Relaxed structures: amorphous Zn40B39Si21 oxide

A learned potential made each cell by melting and quenching, and DFT then relaxed it at 0 K.

A cell of the glass, with its volume free (B16O59Si9Zn17), relaxed in r2SCAN+rVV10:
101
Lattice="10.7448 0 0 0 10.7448 0 0 0 10.7448" pbc="T T T"
O 7.495 5.373 0.016
B 8.862 5.425 0.002
B 1.827 7.267 0.031
Zn 1.124 0.956 0.074
Zn 1.301 4.479 0.068
O 7.554 2.583 0.3
O 9.608 4.33 0.342
O 10.031 1.756 0.678
O 1.13 6.34 0.733
O 6.346 7.651 0.947
O 2.635 0.92 1.281
Zn 3.708 2.713 1.328
O 10.358 10.409 1.516
B 9.672 0.806 1.652
O 5.963 0.975 1.666
O 2.073 3.721 1.689
Zn 7.254 2.349 2.313
O 5.056 9.28 2.422
B 2.693 0.468 2.545
Si 5.878 7.901 2.477
O 8.769 1.147 2.608
Zn 0.258 6.161 2.571
O 7.728 5.873 2.662
O 4.689 3.586 2.839
O 9.529 7.407 2.838
Si 5.363 0.072 2.851
B 1.557 3.837 2.945
Zn 10.131 9.214 2.897
O 4.983 6.691 3.036
B 8.216 7.049 2.996
O 3.889 0.68 3.243
O 0.363 4.383 3.245
Zn 6.116 4.982 3.176
O 1.71 10.666 3.308
O 7.267 8.114 3.388
O 1.739 7.142 3.616
O 7.203 3.468 3.877
O 2.346 3.373 4.021
Zn 3.42 6.415 4.136
O 6.065 0.043 4.316
Si 3.95 3.51 4.317
Zn 9.415 1.218 4.43
B 1.55 0.502 4.597
O 9.188 10.023 4.611
O 0.568 1.411 4.7
B 1.473 7.9 4.715
O 0.386 8.732 4.701
O 4.273 4.969 5.034
Zn 7.328 9.55 5.12
Si 7.896 3.726 5.34
Zn 4.273 0.455 5.433
O 4.384 2.4 5.362
O 9.158 2.738 5.511
Zn 0.433 3.291 5.492
O 8.487 5.258 5.521
B 10.043 9.273 5.478
O 2.354 0.129 5.648
O 2.439 7.843 5.717
O 1.071 4.974 6.125
O 9.22 8.299 6.227
O 6.767 3.657 6.51
O 6.724 6.462 6.549
B 8.012 5.995 6.569
Zn 5.207 5.165 6.789
O 10.499 9.961 6.78
O 6.679 9.554 7.023
Zn 5.433 2.432 7.051
O 5.103 0.576 7.211
Zn 1.328 0.409 7.319
O 0.745 2.23 7.291
Si 2.712 7.538 7.319
B 9.725 8.96 7.334
B 1.022 5.333 7.394
O 4.237 7.017 7.419
Zn 5.945 7.897 7.557
O 8.821 6.169 7.692
B 6.127 10.612 7.813
O 1.61 6.509 7.876
O 4.575 3.801 8.151
O 2.478 8.885 8.194
O 0.424 4.624 8.438
Si 0.29 3.003 8.602
O 9.567 8.607 8.621
Si 8.805 7.209 8.913
O 6.553 0.127 9.057
O 9.469 2.687 9.056
O 1.352 10.599 9.24
O 7.204 7.522 9.252
B 1.734 9.297 9.3
B 4.181 3.674 9.432
O 1.235 2.725 9.896
O 3.287 4.702 9.949
O 5.195 6.003 9.926
B 3.848 5.943 10.122
O 9.457 6.553 10.237
O 4.558 2.704 10.315
Zn 6.099 1.389 10.37
O 1.356 8.488 10.35
Si 6.536 6.649 10.479
O 3.174 7.049 10.468
Si 9.074 2.816 10.62

A cell of the glass, with its volume free (B16O57Si8Zn17), relaxed in r2SCAN+rVV10:
98
Lattice="10.7389 0 0 0 10.7389 0 0 0 10.7389" pbc="T T T"
O 3.499 8.997 0.411
O 5.637 1.042 0.509
O 7.872 6.076 0.503
O 6.154 4.415 0.707
O 6.104 8.928 0.697
B 1.945 1.057 0.813
O 9.673 2.033 0.769
B 7.618 4.656 0.783
O 2.214 2.341 1.302
Zn 0.387 3.406 1.291
Si 4.722 9.052 1.477
O 1.389 0.073 1.555
O 4.081 5.147 1.553
B 5.404 4.917 1.717
Si 5.447 1.195 2.08
O 8.13 4.346 2.122
O 4.497 7.824 2.494
O 4.643 10.432 2.467
Zn 9.063 1.656 2.555
O 4.309 2.243 2.586
B 2.912 2.634 2.585
B 3.232 5.121 2.635
B 0.788 10.316 2.716
O 6.85 1.412 2.853
O 6.033 5.229 2.894
O 10.202 10.567 2.903
O 2.609 3.987 2.961
O 0.073 2.867 3.081
B 7.395 5.011 3.074
O 2.996 6.225 3.428
B 3.78 7.323 3.508
O 1.617 9.64 3.596
O 2.222 1.829 3.661
Zn 3.232 0.077 3.844
B 0.926 2.269 3.92
O 7.952 5.488 4.22
Zn 9.122 10.253 4.413
O 8.928 1.614 4.623
Zn 6.943 2.016 4.702
O 7.423 9.592 4.665
O 3.845 7.959 4.764
O 6.252 6.924 5.087
O 0.464 2.002 5.207
B 9.798 2.429 5.34
B 7.195 5.959 5.265
O 6.307 3.587 5.443
Zn 2.057 8.967 5.485
B 6.673 10.121 5.616
Si 5.14 7.819 5.795
O 3.068 10.591 5.762
O 9.509 7.055 5.905
O 10.116 9.425 5.967
O 6.703 0.66 6.112
O 9.472 3.449 6.079
B 10.403 7.984 6.096
O 5.627 9.321 6.163
Zn 1.858 1.301 6.425
Zn 9.578 5.255 6.536
O 7.39 5.391 6.532
O 0.974 7.812 6.549
B 6.84 4.057 6.572
O 4.531 7.277 7.152
B 10.283 10.057 7.229
O 3.227 2.237 7.275
Zn 4.313 10.507 7.282
O 0.533 0.215 7.45
O 3.753 4.908 7.733
O 6.878 3.433 7.787
Zn 6.789 1.515 7.885
O 0.079 5.321 8.122
Si 3.327 3.439 8.327
O 9.493 9.678 8.255
Si 4.339 6.264 8.389
Zn 0.676 7.192 8.433
O 3.143 9.511 8.519
O 5.443 0.366 8.671
B 8.844 8.622 8.893
O 10.107 2.864 9.062
O 1.887 3.606 9.057
O 9.534 7.454 9.053
Zn 1.351 10.429 9.097
Si 0.392 4.124 9.172
O 5.707 6.08 9.216
Zn 6.116 4.127 9.448
O 3.224 6.945 9.369
O 7.599 8.809 9.361
O 7.994 1.263 9.496
O 4.431 3.124 9.463
Si 2.86 8.494 9.74
O 1.224 8.514 9.797
Zn 4.227 1.255 9.903
Si 8.917 2.422 10.117
Zn 6.734 10.459 10.083
O 2.31 0.848 10.258
O 8.109 3.838 10.401
Zn 9.531 6.105 10.402
Zn 6.706 7.359 10.36
O 0.193 4.794 10.687

A cell of the glass, with its volume free (B16O56Si8Zn16), relaxed in r2SCAN+rVV10:
96
Lattice="10.4307 0 0 0 10.4307 0 0 0 10.4307" pbc="T T T"
O 8.262 10.096 0.03
Si 7.417 5.455 0.077
Zn 2.133 5.796 0.061
Zn 9.766 3.297 0.169
O 2.785 9.999 0.206
Zn 4.643 9.663 0.283
O 5.507 1.049 0.535
Zn 2.156 1.25 0.638
O 1.009 2.745 0.753
O 6.054 6.002 0.804
O 6.149 8.426 1
O 8.641 4.997 1.132
B 5.558 7.216 1.183
Zn 4.382 3.522 1.536
O 2.868 4.929 1.72
O 4.273 7.213 1.721
B 6.102 1.467 1.75
Zn 7.615 9.546 1.826
O 6.045 2.781 2.112
O 3.171 2.047 2.254
Zn 1.632 3.404 2.476
O 6.668 0.582 2.579
O 9.746 6.873 2.618
Si 8.826 5.553 2.692
Si 3.672 6.03 2.663
B 9.969 8.19 2.988
O 9.039 9.178 3.018
O 7.336 5.949 3.164
O 4.85 5.135 3.308
O 0.839 8.563 3.306
B 3.369 1.539 3.532
O 9.393 4.307 3.504
O 3.482 0.213 3.745
O 2.705 6.677 3.726
B 9.816 2.992 3.849
Zn 6.971 2.268 3.906
O 8.897 1.983 3.984
O 0.708 2.8 3.954
Si 6.251 5.309 4.17
Si 1.792 7.823 4.381
O 3.426 2.49 4.534
Zn 9.055 0.113 4.583
O 6.677 3.951 4.858
B 3.724 10.01 5.027
O 2.691 8.881 5.215
O 5.058 9.591 5.232
B 6.132 0.028 5.348
O 5.957 6.463 5.272
O 8.828 7.2 5.295
O 6.02 1.391 5.41
O 0.806 7.012 5.37
O 7.376 9.875 5.39
B 9.94 6.852 5.873
Si 3.228 2.121 6.113
O 10.163 10.166 6.148
O 3.288 0.475 6.182
Zn 7.517 8.183 6.244
O 1.68 2.339 6.603
Zn 6.251 3.027 6.614
Zn 1.668 9.959 6.623
B 0.913 3.461 6.67
O 9.983 3.331 6.758
O 1.551 4.672 6.759
Si 5.377 6.193 6.762
O 3.783 6.268 6.796
O 4.252 2.878 7.046
B 1.061 5.888 7.138
O 10.084 6.166 7.099
O 5.922 4.895 7.494
O 5.885 7.609 7.487
Si 9.749 9.857 7.703
O 1.761 6.801 7.836
O 7.968 3.11 7.906
B 9.247 3.636 7.869
O 8.672 8.658 7.864
B 3.176 6.636 8.045
B 5.006 8.356 8.316
O 0.81 9.538 8.31
O 9.185 0.725 8.524
Zn 4.332 4.114 8.509
O 3.701 7.98 8.514
O 6.163 2.068 8.915
O 9.767 4.322 8.952
O 5.604 9.34 9.011
O 3.417 5.657 9.129
Zn 9.851 6.468 9.118
B 7.337 2.886 9.201
Zn 7.435 8.6 9.412
B 8.553 0.775 9.739
O 7.999 6.694 9.655
Zn 1.732 8.652 9.764
B 5.265 1.999 9.935
O 6.945 4.083 9.87
O 4.216 2.848 10.078
O 8.241 2.089 10.173
O 0.783 7.069 10.35

A cell of the glass, with its volume free (B16O59Si9Zn17), relaxed in r2SCAN+rVV10:
101
Lattice="10.8641 0 0 0 10.8641 0 0 0 10.8641" pbc="T T T"
O 8.876 9.127 0.074
Zn 3.349 2.772 0.346
O 4.091 0.996 0.411
O 1.426 2.857 0.445
Zn 4.464 6.082 0.601
O 3.109 7.425 0.622
B 8.794 5.695 1.19
O 8.171 0.477 1.299
B 3.097 8.564 1.286
O 3.989 4.258 1.436
Zn 10.631 3.168 1.47
O 1.776 9.117 1.634
O 4.114 9.414 1.562
Si 4.33 0.147 1.755
O 9.475 4.723 1.824
O 5.87 6.18 2.041
O 8.217 6.715 1.976
Zn 8.696 8.733 1.999
B 6.867 7.08 2.17
B 0.649 9.218 2.193
O 7.093 2.799 2.256
O 5.797 0.4 2.351
Si 7.188 1.193 2.406
O 6.832 8.412 2.523
B 3.513 4.484 2.712
O 10.367 9.293 2.681
Zn 5.994 4.329 2.783
O 3.332 0.696 2.892
O 2.409 5.277 2.897
O 10.084 2.517 3.208
Zn 8.618 3.711 3.312
O 1.088 0.75 3.51
O 3.277 7.652 3.741
B 2.408 0.902 3.839
O 4.279 4.013 3.754
O 7.787 0.883 3.867
O 0.676 6.874 3.978
Si 2.234 6.403 4.06
O 7.392 4.861 4.159
Si 10.805 1.599 4.336
Zn 6.513 8.984 4.339
O 9.263 6.709 4.577
B 8.536 0.114 4.721
B 3.555 8.62 4.699
O 4.686 9.428 4.719
B 10.56 6.892 4.949
O 9.795 0.552 5.046
O 2.803 1.245 5.122
Si 7.869 6.062 5.13
O 8.066 9.785 5.187
O 6.719 7.196 5.292
O 0.759 2.528 5.367
O 2.628 5.814 5.507
Zn 3.811 4.185 5.599
O 2.687 8.878 5.721
Zn 3.821 10.619 6.05
B 1.815 1.94 6.141
O 0.081 7.078 6.243
O 8.214 5.402 6.562
O 2.679 3.02 6.751
Zn 2.464 7.283 6.849
Zn 6.031 7.577 7.013
O 1.334 1.025 7.106
O 7.656 0.757 7.236
O 5.025 4.635 7.158
Zn 8.365 9.862 7.228
O 4.322 6.925 7.596
B 4.173 5.569 7.715
O 3.515 0.4 7.767
B 7.652 5.171 7.766
Si 10.67 7.412 7.824
O 9.486 8.523 8.031
B 2.115 0.417 8.055
O 6.547 9.05 8.121
Si 2.675 3.536 8.317
O 2.969 5.15 8.28
O 1.313 7.837 8.308
O 7.046 6.303 8.398
B 7.411 1.025 8.514
O 7.749 4.028 8.452
O 10.143 6.172 8.7
Zn 5.792 3.479 8.816
O 1.203 3.294 8.92
O 6.252 1.616 9.013
O 1.651 10.746 9.192
O 3.81 2.875 9.269
Zn 2.41 9.019 9.324
Zn 4.553 0.667 9.383
Zn 9.397 4.515 9.447
O 8.36 0.525 9.47
O 4.259 9.359 9.515
B 6.244 6.256 9.558
Si 5.797 8.971 9.568
Zn 8.882 7.553 9.741
O 5.535 5.202 9.971
B 0.685 3.025 10.154
O 6.093 7.47 10.208
O 10.201 3.079 10.36
O 6.456 10.032 10.611
O 8.614 5.847 10.725
Si 8.01 10.512 10.759
